Relaxed surfaces of Cd4F7O3N (C2/m)

Miller indices refer to the conventional cell with roughly a = 5.4 Å, b = 5.4 Å, c = 26.7 Å, beta = 93.3°. A slab's termination, or an adsorbate's site, needn't be the most stable one. Unless it was free, the lattice is the bulk crystal's, which may come from another functional.

A (001) slab (8 Cd, 14 F, 2 N and 6 O atoms), relaxed in r2SCAN+D3(BJ):
30
Lattice="3.8185 0 0 0.0662 3.8179 0 0 0 39.0688" pbc="T T F"
O 3.006 2.954 7.156
N 3.432 3.373 8.184
O 2.875 0.59 8.784
O 0.64 2.865 8.784
Cd 0.954 0.938 10.163
F 2.854 0.959 11.504
F 1.008 2.837 11.504
Cd 2.913 2.862 12.843
F 2.881 0.953 14.181
F 1.003 2.864 14.181
Cd 0.972 0.955 15.52
F 2.881 0.955 16.858
F 1.004 2.864 16.858
Cd 2.914 2.864 18.196
F 2.88 0.955 19.534
F 1.004 2.863 19.534
Cd 0.971 0.954 20.873
F 2.88 0.954 22.211
F 1.004 2.863 22.211
Cd 2.913 2.863 23.549
F 2.881 0.954 24.888
F 1.003 2.864 24.888
Cd 0.972 0.955 26.226
F 2.877 0.981 27.565
F 1.03 2.859 27.565
Cd 2.931 2.88 28.906
O 3.245 0.953 30.285
O 1.009 3.228 30.285
N 0.453 0.445 30.884
O 0.879 0.864 31.913

A (001) slab (16 Cd, 28 F, 4 N and 12 O atoms), relaxed in r2SCAN+D3(BJ) with the first 32 atoms held:
60
Lattice="3.8185 0 0 0.0662 3.8179 0 0 0 64.9886" pbc="T T F"
F 2.88 0.954 19.534
F 1.004 2.863 19.534
Cd 0.971 0.955 20.872
F 2.881 0.955 22.21
F 1.005 2.864 22.21
Cd 2.914 2.864 23.548
F 2.882 0.954 24.886
F 1.004 2.865 24.886
Cd 0.973 0.957 26.225
F 2.878 0.982 27.563
F 1.032 2.861 27.563
Cd 2.934 2.883 28.905
O 3.256 0.962 30.275
O 1.018 3.238 30.275
N 0.472 0.464 30.865
O 0.917 0.901 31.879
O 2.851 2.802 33.11
N 3.296 3.239 34.123
O 2.75 0.465 34.713
O 0.512 2.742 34.713
Cd 0.834 0.82 36.083
F 2.736 0.843 37.425
F 0.89 2.721 37.425
Cd 2.795 2.747 38.764
F 2.764 0.838 40.102
F 0.886 2.749 40.102
Cd 0.854 0.839 41.44
F 2.763 0.84 42.778
F 0.887 2.748 42.778
Cd 2.797 2.749 44.116
F 2.764 0.84 45.454
F 0.888 2.749 45.454
O 3.006 2.954 7.156
N 3.432 3.373 8.184
O 2.875 0.59 8.784
O 0.64 2.865 8.784
Cd 0.954 0.938 10.163
F 2.854 0.959 11.504
F 1.008 2.837 11.504
Cd 2.913 2.862 12.843
F 2.881 0.953 14.181
F 1.003 2.864 14.181
Cd 0.972 0.955 15.52
F 2.881 0.955 16.858
F 1.004 2.864 16.858
Cd 2.914 2.864 18.196
Cd 0.854 0.84 46.792
F 2.764 0.84 48.131
F 0.887 2.749 48.131
Cd 2.796 2.748 49.469
F 2.765 0.839 50.807
F 0.887 2.75 50.807
Cd 0.855 0.841 52.146
F 2.76 0.866 53.485
F 0.914 2.745 53.485
Cd 2.814 2.766 54.826
O 3.128 0.839 56.205
O 0.893 3.113 56.205
N 0.336 0.33 56.804
O 0.762 0.749 57.833
